Relaxed structures: P63/m Si3N4(10-10) on I4/mmm Ba2SnO4(001)

4 cells of Si3N4(10-10) on 5 of Ba2SnO4(001), with [0001] along [1-10]; the film is strained by +0.9% and −3.6% in the plane and +1.4% along its normal. The learned potential PET-MAD placed the film on the substrate, for up to three pairs of terminations. DFT then relaxed up to 6 Å on each side of the interface, with the rest of the substrate held and the rest of the film rigid, and the same atoms of each slab alone.

The interface (30 Ba, 96 N, 60 O, 72 Si and 15 Sn atoms), relaxed in r2SCAN+rVV10:
273
Lattice="4.1438 4.1438 0 -12.4314 8.2876 0 0 0 51.2" pbc="T T F"
O -0.004 0.004 6.646
O -4.148 4.147 6.646
O -0.004 4.147 6.646
O -8.292 8.291 6.646
O -4.148 8.291 6.646
Ba -2.071 2.072 6.743
Ba 2.072 2.072 6.743
Ba -6.215 6.216 6.743
Ba -2.071 6.216 6.743
Ba -6.215 10.36 6.743
O -0.002 2.074 8.688
Sn -4.148 4.145 8.685
O -2.075 4.144 8.688
Sn -0.004 4.145 8.685
O 2.069 4.144 8.688
Sn 4.14 4.145 8.685
O -8.29 6.217 8.688
O -4.146 6.217 8.688
O -0.002 6.217 8.688
O -10.362 8.288 8.688
Sn -8.291 8.289 8.685
O -6.219 8.288 8.688
Sn -4.148 8.289 8.685
O -2.075 8.288 8.688
O -8.29 10.361 8.688
Ba -2.076 2.071 10.63
Ba 2.067 2.071 10.63
Ba -6.22 6.215 10.63
Ba -2.076 6.215 10.63
Ba -6.22 10.359 10.63
O -0.001 0.005 10.754
O -4.145 4.149 10.754
O -0.001 4.149 10.754
O -8.288 8.293 10.754
O -4.145 8.293 10.754
O -2.072 2.072 13.251
O 2.072 2.072 13.251
O -6.216 6.216 13.251
O -2.072 6.216 13.251
O -6.216 10.36 13.251
Ba 0 0 13.375
Ba -4.144 4.144 13.375
Ba 0 4.144 13.375
Ba -8.288 8.288 13.375
Ba -4.144 8.288 13.375
Sn -2.072 2.072 15.321
O 0 2.072 15.321
Sn 2.072 2.072 15.321
O -6.216 4.144 15.321
O -2.072 4.144 15.321
O 2.072 4.144 15.321
O -8.288 6.216 15.321
Sn -6.216 6.216 15.321
O -4.144 6.216 15.321
Sn -2.072 6.216 15.321
O 0 6.216 15.321
O -10.36 8.288 15.321
O -6.216 8.288 15.321
O -8.288 10.36 15.321
Sn -6.216 10.36 15.321
Ba 0 0 17.268
Ba -4.144 4.144 17.268
Ba 0 4.144 17.268
Ba -8.288 8.288 17.268
Ba -4.144 8.288 17.268
O -2.072 2.072 17.392
O 2.072 2.072 17.392
O -6.216 6.216 17.392
O -2.072 6.216 17.392
O -6.216 10.36 17.392
O -4.199 4.203 19.809
O -8.216 8.22 19.846
O -0.058 4.206 19.879
O -8.252 12.399 19.883
Ba -2.056 2.059 20.035
Ba 2.056 2.091 20.04
Ba -2.093 6.239 20.012
O -4.17 8.316 20.043
Ba -6.207 10.353 20.027
Ba -6.229 6.231 20.101
Sn -4.139 4.143 21.832
O -0.011 2.082 21.895
O -2.133 4.181 21.941
Sn -0.021 4.169 21.923
O 2.066 4.158 21.895
O -0.033 6.281 21.942
Sn -12.424 8.284 21.94
O -10.321 8.269 21.919
Sn -8.31 8.314 21.878
O -8.265 10.325 21.919
O -6.151 4.141 22.066
O -4.138 6.154 22.067
Sn -4.146 8.294 22.086
O -8.303 6.297 22.151
O -6.293 8.306 22.152
O -0.065 4.212 23.893
Ba -2.014 6.161 23.948
O -8.252 12.4 23.928
O -4.086 8.235 24.019
Ba -6.27 10.418 23.975
Ba -1.842 1.847 24.182
Ba 1.786 2.363 24.152
Ba -6.182 6.185 24.296
O -8.684 8.689 24.491
O -3.989 3.994 24.554
Si -3.692 3.697 26.122
Si -8.723 8.729 26.108
N -2.025 4.044 26.533
N 0.105 6.174 26.533
N -0.061 2.109 26.577
N 2.041 4.211 26.577
N -7.293 5.218 26.681
N -9.217 7.162 26.654
N -5.212 7.299 26.681
N -7.157 9.223 26.654
N -9.806 9.812 26.913
N -4.623 4.629 27.172
Si -1.33 5.479 27.157
N -2.512 6.661 27.212
N -7.694 11.843 27.211
Si -6.517 10.667 27.282
Si 0.979 1.116 27.392
Si 3.034 3.17 27.392
Si -1.042 2.992 27.539
Si -6.277 4.223 27.494
Si 1.157 5.191 27.539
Si -4.218 6.283 27.493
Si -8.157 6.199 27.638
Si -6.193 8.163 27.638
N -0.317 4.467 28.453
N -2.148 2.153 28.61
N -5.488 9.637 28.552
N -7.327 7.333 28.677
N 0.803 1.308 29.132
N 2.842 3.347 29.132
N -6.474 4.401 29.211
N -4.395 6.48 29.211
Si -0.32 0.326 30.039
Si 1.758 2.392 30.066
Si -5.503 5.51 30.103
Si -3.423 7.573 30.104
Si -2.383 2.39 30.311
Si -0.352 4.502 30.302
Si -7.564 7.571 30.359
Si -5.529 9.679 30.358
N -1.948 4.02 30.756
N 0.13 6.098 30.756
N -9.184 7.128 30.803
N -7.122 9.191 30.803
N 0.754 3.398 31.035
N -1.293 1.301 31.073
N -6.479 6.487 31.105
N -4.424 8.576 31.063
N -4.585 4.59 31.214
N -2.512 6.661 31.219
N -9.771 9.776 31.206
N -7.687 11.835 31.168
Si -2.998 5.074 31.651
Si -0.926 7.146 31.651
Si -10.249 8.182 31.651
Si -8.178 10.254 31.651
Si -1.123 1.136 32.782
Si 0.949 3.207 32.782
Si -6.302 6.315 32.782
Si -4.23 8.387 32.782
N 0.454 1.632 33.294
N 2.526 3.704 33.294
N -6.798 4.74 33.294
N -4.726 6.812 33.294
N -2.839 4.918 33.36
N -0.767 6.99 33.36
N -10.09 8.026 33.36
N -8.018 10.098 33.36
N -2.207 2.221 33.553
N -0.135 4.293 33.553
N -7.387 7.4 33.553
N -5.315 9.472 33.553
Si -1.724 3.809 34.031
Si 0.347 5.881 34.031
Si -8.976 6.917 34.031
Si -6.904 8.989 34.031
Si -3.799 5.881 34.401
Si -1.727 7.953 34.401
Si -11.05 8.989 34.401
Si -8.979 11.061 34.401
N -4.873 4.884 35.344
N -2.801 6.956 35.344
N -10.053 10.063 35.344
N -7.981 12.135 35.344
N -1.834 3.912 35.758
N 0.238 5.984 35.758
N -9.085 7.02 35.758
N -7.013 9.092 35.758
Si -2.911 2.918 36.701
Si -0.839 4.99 36.701
Si -8.091 8.098 36.701
Si -6.019 10.17 36.701
Si -4.985 4.99 37.071
Si -2.913 7.062 37.071
Si -10.165 10.17 37.071
Si -8.093 12.242 37.071
N 0.677 1.402 37.545
N 2.748 3.473 37.545
N -6.575 4.509 37.545
N -4.503 6.581 37.545
N -3.871 3.881 37.742
N -1.799 5.953 37.742
N -9.05 9.061 37.742
N -6.979 11.133 37.742
N -1.983 1.988 37.81
N 0.089 4.059 37.81
N -7.163 7.167 37.81
N -5.091 9.239 37.81
Si -0.408 2.484 38.32
Si 1.664 4.556 38.32
Si -7.66 5.592 38.32
Si -5.588 7.664 38.32
Si -3.712 3.725 39.451
Si -1.64 5.797 39.451
Si -8.892 8.905 39.451
Si -6.82 10.977 39.451
N -2.122 4.207 39.877
N -0.051 6.279 39.877
N -9.374 7.315 39.877
N -7.302 9.387 39.877
N -0.203 2.285 40.03
N 1.869 4.357 40.03
N -7.455 5.393 40.03
N -5.383 7.465 40.03
N -4.75 4.76 40.391
N -2.678 6.832 40.391
N -9.93 9.94 40.391
N -7.858 12.012 40.391
Si 0.878 1.204 40.811
Si 2.95 3.276 40.811
Si -6.374 4.312 40.811
Si -4.302 6.384 40.811
Si -1.206 3.289 40.978
Si 0.865 5.361 40.978
Si -8.458 6.397 40.978
Si -6.386 8.469 40.978
N -2.295 2.306 41.862
N -0.223 4.378 41.862
N -7.475 7.485 41.862
N -5.403 9.557 41.862
N 0.719 1.363 42.605
N 2.791 3.435 42.605
N -6.533 4.471 42.605
N -4.461 6.543 42.605
Si -2.644 2.653 43.543
Si -0.572 4.725 43.543
Si -7.824 7.833 43.543
Si -5.752 9.905 43.543
Si -0.745 0.756 43.577
Si 1.327 2.828 43.577
Si -5.925 5.936 43.577
Si -3.853 8.008 43.577
N -2.285 4.366 43.682
N -0.213 6.438 43.682
N -9.537 7.474 43.682
N -7.465 9.546 43.682
Si -3.434 5.517 43.982
Si -1.362 7.589 43.982
Si -10.686 8.625 43.982
Si -8.614 10.697 43.982
N -1.689 1.702 44.461
N 0.383 3.774 44.461
N -6.869 6.882 44.461
N -4.797 8.954 44.461
N -4.887 4.897 44.561
N -2.815 6.969 44.561
N -10.067 10.077 44.561
N -7.995 12.149 44.561

The strained slab of P63/m Si3N4(10-10) alone (96 N and 72 Si atoms), relaxed in r2SCAN+rVV10:
168
Lattice="4.1438 4.1438 0 -12.4314 8.2876 0 0 0 32" pbc="T T F"
N -1.837 3.915 6.975
N 0.235 5.987 6.975
N -9.088 7.023 6.975
N -7.016 9.095 6.975
N 0.142 1.937 7.084
N 2.214 4.008 7.084
N -7.109 5.044 7.084
N -5.037 7.116 7.084
Si -3.299 3.306 7.532
Si -1.227 5.378 7.532
Si -8.479 8.486 7.532
Si -6.407 10.557 7.532
N -4.442 4.449 7.86
N -2.37 6.521 7.86
N -9.622 9.629 7.86
N -7.55 11.701 7.86
Si -0.799 2.878 7.969
Si 1.273 4.949 7.968
Si -8.051 5.985 7.968
Si -4.086 6.165 7.992
Si -5.979 8.057 7.969
Si -2.014 8.236 7.992
Si -11.338 9.272 7.993
Si -9.266 11.344 7.992
N -2.258 2.264 8.938
N -0.186 4.336 8.938
N -7.438 7.444 8.938
N -5.365 9.516 8.938
N 0.756 1.322 9.684
N 2.828 3.394 9.684
N -6.496 4.43 9.684
N -4.424 6.502 9.684
Si -0.332 0.338 10.568
Si 1.74 2.41 10.568
Si -5.512 5.518 10.568
Si -3.44 7.59 10.568
Si -2.414 2.421 10.732
Si -0.342 4.493 10.732
Si -7.594 7.6 10.732
Si -5.522 9.672 10.732
N -1.968 4.046 11.157
N 0.104 6.118 11.157
N -9.22 7.154 11.157
N -7.148 9.226 11.157
N -1.335 1.343 11.521
N 0.737 3.415 11.521
N -6.515 6.523 11.521
N -4.443 8.595 11.521
N -4.598 4.603 11.679
N -2.526 6.675 11.679
N -9.777 9.782 11.679
N -7.705 11.854 11.679
Si -3.006 5.082 12.099
Si -0.934 7.154 12.099
Si -10.258 8.19 12.099
Si -8.186 10.262 12.099
Si -1.131 1.144 13.23
Si 0.941 3.216 13.23
Si -6.311 6.324 13.23
Si -4.239 8.396 13.23
N 0.446 1.641 13.741
N 2.517 3.713 13.741
N -6.806 4.749 13.741
N -4.734 6.821 13.741
N -2.847 4.927 13.807
N -0.775 6.999 13.807
N -10.099 8.034 13.807
N -8.027 10.106 13.807
N -2.215 2.229 14
N -0.143 4.301 14
N -7.395 7.409 14
N -5.323 9.481 14
Si -1.733 3.818 14.478
Si 0.339 5.89 14.478
Si -8.984 6.926 14.478
Si -6.912 8.997 14.478
Si -3.807 5.889 14.848
Si -1.735 7.961 14.848
Si -11.059 8.997 14.848
Si -8.987 11.069 14.848
N -4.882 4.892 15.791
N -2.81 6.964 15.791
N -10.062 10.072 15.791
N -7.99 12.144 15.791
N -1.842 3.921 16.206
N 0.23 5.993 16.206
N -9.093 7.029 16.206
N -7.021 9.101 16.206
Si -2.919 2.926 17.148
Si -0.847 4.998 17.148
Si -8.099 8.106 17.148
Si -6.027 10.178 17.148
Si -4.993 4.998 17.518
Si -2.921 7.07 17.518
Si -10.173 10.178 17.518
Si -8.101 12.25 17.518
N 0.668 1.41 17.992
N 2.74 3.482 17.992
N -6.583 4.518 17.992
N -4.512 6.59 17.992
N -3.879 3.89 18.19
N -1.807 5.962 18.19
N -9.059 9.07 18.19
N -6.987 11.142 18.19
N -1.991 1.996 18.257
N 0.081 4.068 18.257
N -7.171 7.176 18.257
N -5.099 9.248 18.257
Si -0.416 2.492 18.767
Si 1.656 4.564 18.767
Si -7.668 5.6 18.767
Si -5.596 7.672 18.767
Si -3.721 3.734 19.898
Si -1.649 5.806 19.898
Si -8.9 8.914 19.898
Si -6.829 10.986 19.898
N -2.131 4.216 20.324
N -0.059 6.287 20.324
N -9.382 7.323 20.324
N -7.311 9.395 20.324
N -0.211 2.294 20.477
N 1.861 4.365 20.477
N -7.463 5.402 20.477
N -5.391 7.473 20.477
N -4.758 4.769 20.839
N -2.686 6.841 20.839
N -9.938 9.948 20.839
N -7.866 12.02 20.839
Si 0.869 1.212 21.258
Si 2.941 3.284 21.258
Si -6.382 4.32 21.258
Si -4.311 6.392 21.258
Si -1.215 3.297 21.426
Si 0.857 5.369 21.426
Si -8.466 6.405 21.426
Si -6.395 8.477 21.426
N -2.303 2.314 22.309
N -0.231 4.386 22.309
N -7.483 7.494 22.309
N -5.411 9.566 22.309
N 0.71 1.372 23.052
N 2.782 3.444 23.052
N -6.541 4.48 23.052
N -4.469 6.551 23.052
Si -0.753 0.765 24.024
Si -2.652 2.662 23.99
Si 1.319 2.837 24.024
Si -0.58 4.733 23.99
Si -5.933 5.945 24.024
Si -7.832 7.841 23.99
Si -3.861 8.017 24.024
Si -5.76 9.913 23.99
N -2.293 4.375 24.13
N -0.221 6.447 24.13
N -9.545 7.482 24.13
N -7.473 9.554 24.13
Si -3.442 5.525 24.429
Si -1.37 7.597 24.429
Si -10.694 8.633 24.429
Si -8.622 10.705 24.429
N -1.698 1.711 24.908
N 0.374 3.783 24.908
N -6.877 6.891 24.908
N -4.806 8.962 24.908
N -4.895 4.906 25.009
N -2.823 6.978 25.009
N -10.075 10.086 25.009
N -8.003 12.157 25.009
